Relaxed surfaces of Te8Sc4Nd3Ca (P63mc)

Miller indices refer to the conventional cell with roughly a = 8.6 Å, c = 14.4 Å. A slab's termination, or an adsorbate's site, needn't be the most stable one. Unless it was free, the lattice is the bulk crystal's, which may come from another functional.

A (10-10) slab (4 Ca, 12 Nd, 16 Sc and 32 Te atoms), relaxed in r2SCAN with the first 32 atoms held:
64
Lattice="8.5338 0 0 0 14.5541 0 0 0 31.544" pbc="T T F"
Sc 4.267 8.848 12.64
Te 0 3.283 12.709
Te 4.267 3.309 12.732
Sc 0 8.768 12.709
Ca 0 12.582 12.709
Nd 4.267 12.651 12.737
Te 2.077 0.015 13.908
Te 6.457 0.015 13.908
Te 2.19 7.292 13.974
Te 6.344 7.292 13.974
Nd 0 5.374 15.145
Sc 4.267 1.491 15.173
Sc 0 1.571 15.242
Ca 4.267 5.305 15.173
Te 0 10.587 15.151
Te 4.267 10.56 15.173
Te 2.153 3.309 16.393
Te 6.381 3.309 16.393
Sc 2.073 8.848 16.439
Sc 6.46 8.848 16.439
Nd 2.158 12.651 16.391
Nd 6.376 12.651 16.391
Te 0 7.257 17.636
Te 4.267 7.292 17.571
Te 0 14.534 17.636
Te 4.267 0.015 17.702
Sc 2.073 1.571 18.834
Sc 6.46 1.571 18.834
Nd 2.158 5.374 18.882
Nd 6.376 5.374 18.882
Te 2.153 10.587 18.879
Te 6.381 10.587 18.879
Te 0 10.607 7.919
Te 4.267 10.557 7.911
Nd 2.184 12.528 9.241
Nd 6.35 12.528 9.241
Sc 2.109 9.039 9.299
Sc 6.425 9.039 9.299
Te 0 7.171 10.044
Te 0 0.126 10.13
Te 4.267 0.198 10.06
Te 4.267 7.17 10.057
Sc 2.172 1.494 11.568
Sc 6.362 1.494 11.568
Nd 2.097 5.45 11.576
Nd 6.437 5.45 11.576
Te 2.116 10.603 11.654
Te 6.418 10.603 11.654
Te 4.267 3.287 19.923
Te 0 3.345 19.994
Sc 4.267 8.628 19.996
Sc 0 8.765 19.964
Nd 0 12.707 20.01
Ca 4.267 12.668 20.043
Te 2.089 7.424 21.513
Te 6.445 7.424 21.513
Te 2.159 14.442 21.479
Te 6.375 14.442 21.479
Sc 0 1.72 22.3
Sc 4.267 1.786 22.314
Nd 4.267 5.252 22.295
Ca 0 5.273 22.471
Te 2.124 3.286 23.655
Te 6.409 3.286 23.655

A (10-11) slab (4 Ca, 12 Nd, 16 Sc and 32 Te atoms), relaxed in r2SCAN with the first 28 atoms held:
64
Lattice="8.5338 0 0 4.2669 16.3231 0 0 0 29.174" pbc="T T F"
Te 2.114 5.53 12.358
Te 6.42 5.53 12.358
Sc 8.534 3.357 12.623
Sc 4.267 3.459 12.597
Te 4.267 9.613 13.037
Te 2.19 1.468 13.082
Te 6.344 1.468 13.082
Te 8.534 9.615 13.111
Ca 8.534 15.477 13.251
Nd 4.267 15.55 13.257
Te 6.42 13.144 13.436
Te 10.648 13.144 13.436
Ca 8.534 6.757 14.35
Nd 4.267 6.805 14.405
Sc 6.34 10.489 14.824
Sc 10.727 10.489 14.824
Te 4.267 3.839 15.631
Te 8.534 3.872 15.622
Sc 2.073 1.739 15.984
Sc 6.46 1.739 15.984
Te 6.457 7.986 16.318
Te 10.611 7.986 16.318
Te 4.267 16.102 16.332
Te 8.534 16.162 16.289
Nd 6.425 13.858 16.589
Nd 10.643 13.858 16.589
Te 8.534 11.443 16.729
Te 4.267 11.456 16.761
Ca 4.267 9.924 8.111
Nd 8.534 9.859 8.267
Te 8.534 6.9 8.917
Te 4.267 7.022 9.009
Te 4.267 3.009 9.475
Te 8.534 3.039 9.519
Sc 2.17 4.973 9.629
Sc 6.364 4.973 9.629
Te 6.351 11.476 9.647
Te 10.717 11.476 9.647
Nd 2.121 0.808 10.142
Nd 6.413 0.808 10.142
Te 4.267 14.85 10.179
Te 8.534 14.866 10.2
Nd 6.491 8.482 10.983
Nd 10.577 8.482 10.983
Sc 8.534 12.098 11.46
Sc 4.267 12.159 11.537
Nd 2.221 5.144 17.711
Nd 6.313 5.144 17.711
Sc 4.267 8.71 18.26
Sc 8.534 8.628 18.378
Te 2.177 2.162 18.945
Te 6.357 2.162 18.945
Sc 4.267 0.091 19.034
Sc 8.534 0.22 19.046
Nd 8.534 12.426 19.594
Ca 4.267 12.334 19.71
Te 8.534 5.619 19.751
Te 4.267 6.208 19.923
Te 6.344 14.625 19.862
Te 10.724 14.625 19.862
Te 6.402 10.101 20.066
Te 10.666 10.101 20.066
Sc 6.73 7.447 20.733
Sc 10.338 7.447 20.733

A (10-12) slab (4 Ca, 12 Nd, 16 Sc and 32 Te atoms), relaxed in r2SCAN with the first 28 atoms held:
64
Lattice="8.5338 0 0 0 20.7437 0 0 0 25.0528" pbc="T T F"
Sc 2.193 15.727 10.836
Sc 6.34 15.727 10.836
Ca 0 0.212 10.929
Nd 4.267 0.279 10.958
Te 2.077 2.46 11.504
Te 6.457 2.46 11.504
Te 2.077 12.879 11.458
Te 6.457 12.879 11.458
Sc 4.267 4.397 11.668
Sc 0 4.502 11.676
Nd 2.158 9.764 11.832
Nd 6.376 9.764 11.832
Te 2.153 6.542 12.108
Te 6.381 6.542 12.108
Te 0 16.026 12.945
Te 4.267 16.028 12.98
Sc 4.267 13.013 13.397
Sc 0 13.02 13.502
Nd 2.109 18.36 13.58
Nd 6.425 18.36 13.58
Te 0 10.198 14.048
Te 0 20.641 14.028
Te 4.267 20.569 14.048
Te 4.267 10.176 14.119
Sc 2.193 1.795 14.342
Sc 6.34 1.795 14.342
Ca 4.267 7.073 14.386
Nd 0 7.101 14.454
Te 0 0.418 7.798
Te 4.267 0.364 7.756
Nd 2.182 2.681 8.489
Nd 6.352 2.681 8.489
Te 0 5.046 8.622
Te 4.267 5.086 8.624
Sc 0 18.304 8.607
Te 4.267 15.454 8.696
Sc 4.267 18.316 8.675
Te 0 15.455 8.755
Sc 2.112 6.94 9.339
Sc 6.422 6.94 9.339
Ca 0 12.362 9.333
Te 0 9.142 9.393
Te 4.267 9.149 9.366
Nd 4.267 12.373 9.455
Te 2.106 18.692 10.456
Te 6.428 18.692 10.456
Te 0 3.909 14.584
Te 4.267 3.939 14.667
Te 2.125 13.343 15.697
Te 6.409 13.343 15.697
Sc 2.079 10.333 15.831
Sc 6.455 10.333 15.831
Ca 4.267 15.711 16.046
Nd 0 15.833 15.975
Te 2.175 7.587 16.743
Te 6.359 7.587 16.743
Sc 0 19.997 16.72
Nd 2.019 4.459 16.837
Nd 6.514 4.459 16.837
Sc 4.267 20.057 16.757
Te 2.172 17.948 16.871
Te 6.362 17.948 16.871
Te 2.12 1.278 17.322
Te 6.414 1.278 17.322

A (20-21) slab (6 Ca, 18 Nd, 24 Sc and 48 Te atoms), relaxed in r2SCAN with the first 52 atoms held:
96
Lattice="8.5338 0 0 4.2669 30.0318 0 0 0 29.461" pbc="T T F"
Sc 4.267 7.893 12.31
Sc 8.534 7.987 12.263
Sc 6.46 22.977 12.364
Sc 10.607 22.977 12.364
Sc 8.534 0.233 12.907
Sc 6.46 15.334 12.893
Sc 10.607 15.334 12.893
Sc 4.267 0.293 12.994
Te 8.534 21.141 13.132
Te 4.267 21.191 13.078
Te 2.077 6.151 13.173
Te 6.457 6.151 13.173
Ca 4.267 11.589 13.249
Nd 8.534 11.648 13.293
Nd 6.376 26.675 13.252
Nd 10.692 26.675 13.252
Ca 8.534 3.93 13.846
Nd 4.267 4.003 13.836
Nd 6.376 19.008 13.876
Nd 10.692 19.008 13.876
Te 2.114 1.695 14.538
Te 6.42 1.695 14.538
Te 4.267 16.683 14.542
Te 8.534 16.702 14.57
Te 2.19 13.22 14.9
Te 6.344 13.22 14.9
Te 8.534 28.194 14.923
Te 4.267 28.212 14.995
Te 8.534 9.023 15.139
Te 4.267 9.054 15.124
Te 6.381 24.062 15.156
Te 10.687 24.062 15.156
Sc 8.534 22.093 15.844
Sc 2.193 7.052 15.945
Sc 6.34 7.052 15.945
Sc 4.267 21.999 15.892
Sc 8.534 14.34 16.489
Sc 6.46 29.441 16.475
Sc 10.607 29.441 16.475
Sc 4.267 14.4 16.576
Te 4.267 5.215 16.714
Te 8.534 5.265 16.659
Nd 2.109 10.749 16.834
Nd 6.425 10.749 16.834
Te 6.457 20.257 16.754
Te 10.611 20.257 16.754
Ca 4.267 25.696 16.831
Nd 8.534 25.755 16.875
Ca 8.534 18.036 17.428
Nd 4.267 18.109 17.417
Nd 2.109 3.083 17.458
Nd 6.425 3.083 17.458
Te 4.267 0.02 7.793
Te 4.267 29.982 7.77
Te 8.534 10.82 8.089
Te 4.267 10.865 8.109
Sc 2.153 9.005 9.065
Sc 6.381 9.005 9.065
Te 4.267 7.025 9.324
Te 8.534 7.015 9.348
Sc 2.105 1.032 9.392
Sc 6.429 1.032 9.392
Ca 8.534 27.682 9.75
Nd 2.09 12.395 9.87
Nd 6.444 12.395 9.87
Nd 4.267 27.713 9.932
Nd 2.179 4.987 10.388
Nd 6.355 4.987 10.388
Te 4.267 2.608 10.91
Te 8.534 2.63 10.914
Te 4.267 14.281 11.232
Te 8.534 14.365 11.151
Te 4.267 24.874 11.393
Te 8.534 24.936 11.395
Te 6.464 29.134 11.419
Te 10.604 29.134 11.419
Te 2.154 9.936 11.74
Te 6.38 9.936 11.74
Te 4.267 0.848 18.038
Te 8.534 0.807 17.954
Te 6.411 15.755 18.112
Te 10.657 15.755 18.112
Te 6.367 27.169 18.643
Te 10.701 27.169 18.643
Te 2.122 8.169 18.76
Te 6.412 8.169 18.76
Sc 4.267 6.203 19.287
Sc 8.534 6.155 19.284
Sc 4.267 28.822 19.922
Sc 8.534 28.753 19.89
Te 2.162 4.48 20.465
Te 6.372 4.48 20.465
Nd 8.534 2.157 20.727
Ca 4.267 2.16 20.897
Te 6.415 29.961 21.575
Te 10.653 29.961 21.575
